Relaxed surfaces of LiVW3S8 (P63/mmc)

Miller indices refer to the conventional cell with roughly a = 6.4 Å, c = 13.2 Å. A slab's termination, or an adsorbate's site, needn't be the most stable one. Unless it was free, the lattice is the bulk crystal's, which may come from another functional.

A (11-23) slab (8 Li, 64 S, 8 V and 24 W atoms), relaxed in r2SCAN with the first 39 atoms held:
104
Lattice="11.0524 0 0 5.5262 16.42 0 0 0 25.1268" pbc="T T F"
W 2.753 7.19 10.88
W 8.279 7.211 10.852
V 5.526 15.41 10.866
W 11.032 15.41 10.866
S 1.842 4.999 11.25
S 7.344 5.035 11.276
S 11.961 13.232 11.293
S 6.435 13.257 11.259
Li 11.052 10.84 11.514
S 10.144 8.448 11.735
S 9.235 0.226 11.753
S 3.684 0.262 11.779
S 4.617 8.424 11.77
W 8.299 14.491 12.148
V 5.526 6.27 12.162
W 11.073 6.27 12.162
W 13.826 14.47 12.176
S 14.737 12.279 12.546
S 4.617 4.117 12.555
S 10.144 4.093 12.589
S 9.235 12.315 12.572
Li 11.052 1.7 12.81
S 7.344 7.506 13.049
S 6.435 15.728 13.032
S 12.895 7.542 13.075
S 11.961 15.704 13.066
W 2.753 5.351 13.444
W 8.279 5.33 13.473
W 5.506 13.551 13.459
V 11.052 13.551 13.459
S 7.368 3.139 13.842
S 1.818 3.175 13.868
S 6.435 11.373 13.885
S 11.961 11.397 13.851
Li 5.526 8.981 14.107
S 4.617 6.589 14.328
S 9.235 14.786 14.345
S 10.144 6.564 14.362
S 14.737 14.822 14.371
S 11.635 1.821 6.673
S 13.003 10.125 6.717
S 7.434 10.246 6.858
S 4.622 7.82 7.339
S 10.126 7.817 7.33
S 6.061 2.494 7.351
S 3.552 0.359 7.585
Li 10.962 5.641 7.713
W 8.456 9.08 8.323
W 14.004 9.062 8.253
V 5.524 0.837 8.501
W 11.002 0.827 8.462
S 12.048 15.216 8.522
S 7.359 6.924 8.627
S 12.858 6.948 8.644
S 6.371 15.095 8.624
S 9.045 1.963 8.814
Li 5.467 12.676 9.057
S 10.15 10.345 9.185
S 4.592 10.377 9.214
Li 6.05 3.69 9.51
W 5.516 8.132 9.578
V 11.007 8.117 9.578
W 8.287 16.232 9.626
W 13.845 16.394 9.655
S 9.217 14.097 9.934
S 14.763 14.201 9.949
S 4.623 5.94 10.004
S 10.131 5.958 9.97
S 1.042 1.334 10.418
S 7.356 9.416 10.441
S 12.856 9.372 10.384
S 6.395 1.24 10.537
W 5.546 4.442 14.741
V 11.05 4.459 14.732
W 8.301 12.587 14.785
W 13.809 12.631 14.761
S 9.24 10.305 15.031
S 3.711 10.353 15.139
S 10.123 2.184 15.238
Li 10.983 16.235 15.193
S 4.599 2.17 15.286
S 7.354 5.737 15.695
S 12.845 5.74 15.674
S 6.446 13.855 15.688
S 11.945 13.867 15.664
W 11.025 11.678 15.948
V 5.446 11.8 15.914
W 8.102 3.553 16.028
W 2.509 3.561 16.051
Li 10.57 7.434 16.769
S 11.878 9.753 16.892
V 5.832 2.915 17.035
W 11.412 2.884 17.027
S 4.584 4.773 17.04
S 10.107 4.801 17.041
S 6.306 9.992 17.015
S 14.712 12.938 17.011
S 9.189 12.789 17.107
W 8.463 10.556 17.154
W 13.881 10.766 17.21
S 7.713 2.226 17.931
S 2.227 2.166 18.047
S 9.277 9.132 18.555
S 3.626 9.807 18.934

A (11-23) slab (8 Li, 64 S, 8 V and 24 W atoms), relaxed in r2SCAN with the first 43 atoms held:
104
Lattice="11.0524 0 0 5.5262 16.42 0 0 0 24.74" pbc="T T F"
S 4.617 5.952 10.403
S 10.144 5.977 10.369
S 9.21 14.139 10.36
S 14.761 14.175 10.386
Li 5.526 3.56 10.625
S 6.435 1.168 10.846
S 0.909 1.144 10.88
S 7.368 9.402 10.889
S 12.87 9.366 10.863
W 2.753 7.19 11.287
W 8.279 7.211 11.259
V 5.526 15.41 11.273
W 11.032 15.41 11.273
S 1.842 4.999 11.657
S 7.344 5.035 11.682
S 11.961 13.232 11.7
S 6.435 13.257 11.665
Li 11.052 10.84 11.921
S 10.144 8.448 12.142
S 9.235 0.226 12.159
S 3.684 0.262 12.185
S 4.617 8.424 12.176
V 5.526 6.27 12.569
W 11.073 6.27 12.569
W 8.299 14.491 12.555
W 13.826 14.47 12.583
S 4.617 4.117 12.961
S 10.144 4.093 12.996
S 9.235 12.315 12.979
S 14.737 12.279 12.953
Li 11.052 1.7 13.217
S 6.435 15.728 13.438
S 7.344 7.506 13.455
S 12.895 7.542 13.481
S 11.961 15.704 13.473
W 8.279 5.33 13.879
W 2.753 5.351 13.851
W 5.506 13.551 13.865
V 11.052 13.551 13.865
S 7.368 3.139 14.249
S 1.818 3.175 14.275
S 6.435 11.373 14.292
S 11.961 11.397 14.258
S 6 2.167 6.714
S 11.575 2.168 6.681
S 13.284 10.373 6.685
S 7.691 10.327 6.826
W 2.407 1.493 7.707
W 7.861 1.495 7.707
S 4.583 7.761 7.69
S 10.118 7.781 7.718
V 5.796 9.629 7.699
W 11.405 9.688 7.722
S 9.209 15.999 7.687
S 14.728 16.002 7.678
V 5.78 0.793 8.685
W 11.281 0.784 8.675
W 8.12 9.006 8.709
W 13.557 8.983 8.683
S 7.364 6.819 9.03
S 11.977 15.064 9.028
S 12.841 6.808 9.058
S 6.461 15.021 9.06
S 3.674 2.182 9.519
S 9.206 2.18 9.5
S 4.589 10.369 9.455
S 10.12 10.375 9.519
Li 5.444 12.702 9.554
W 5.548 8.103 9.988
V 11.054 8.081 10.001
W 8.304 16.299 10.013
W 13.828 16.315 9.989
Li 10.969 3.624 10.555
Li 5.424 9.06 14.453
S 4.622 6.582 14.739
S 10.142 6.566 14.766
S 9.233 14.759 14.757
S 14.734 14.817 14.781
W 5.528 4.393 15.145
V 11.026 4.406 15.146
W 13.881 12.611 15.135
W 8.276 12.588 15.172
S 4.609 2.127 15.465
S 10.162 2.184 15.522
S 9.196 10.32 15.47
S 3.741 10.4 15.527
Li 11.056 16.232 15.755
S 7.367 5.599 16.108
S 12.871 5.56 16.089
S 11.988 13.762 16.081
S 6.464 13.853 16.068
W 2.958 3.425 16.427
W 8.451 3.44 16.381
W 10.794 11.617 16.404
V 5.362 11.784 16.409
Li 10.968 6.906 17.031
S 4.623 4.652 17.379
S 10.139 4.691 17.377
S 9.235 12.925 17.405
S 14.804 12.939 17.359
S 6.646 10.826 17.689
S 7.436 2.245 17.828
S 11.853 10.435 17.837
S 1.956 2.331 17.938
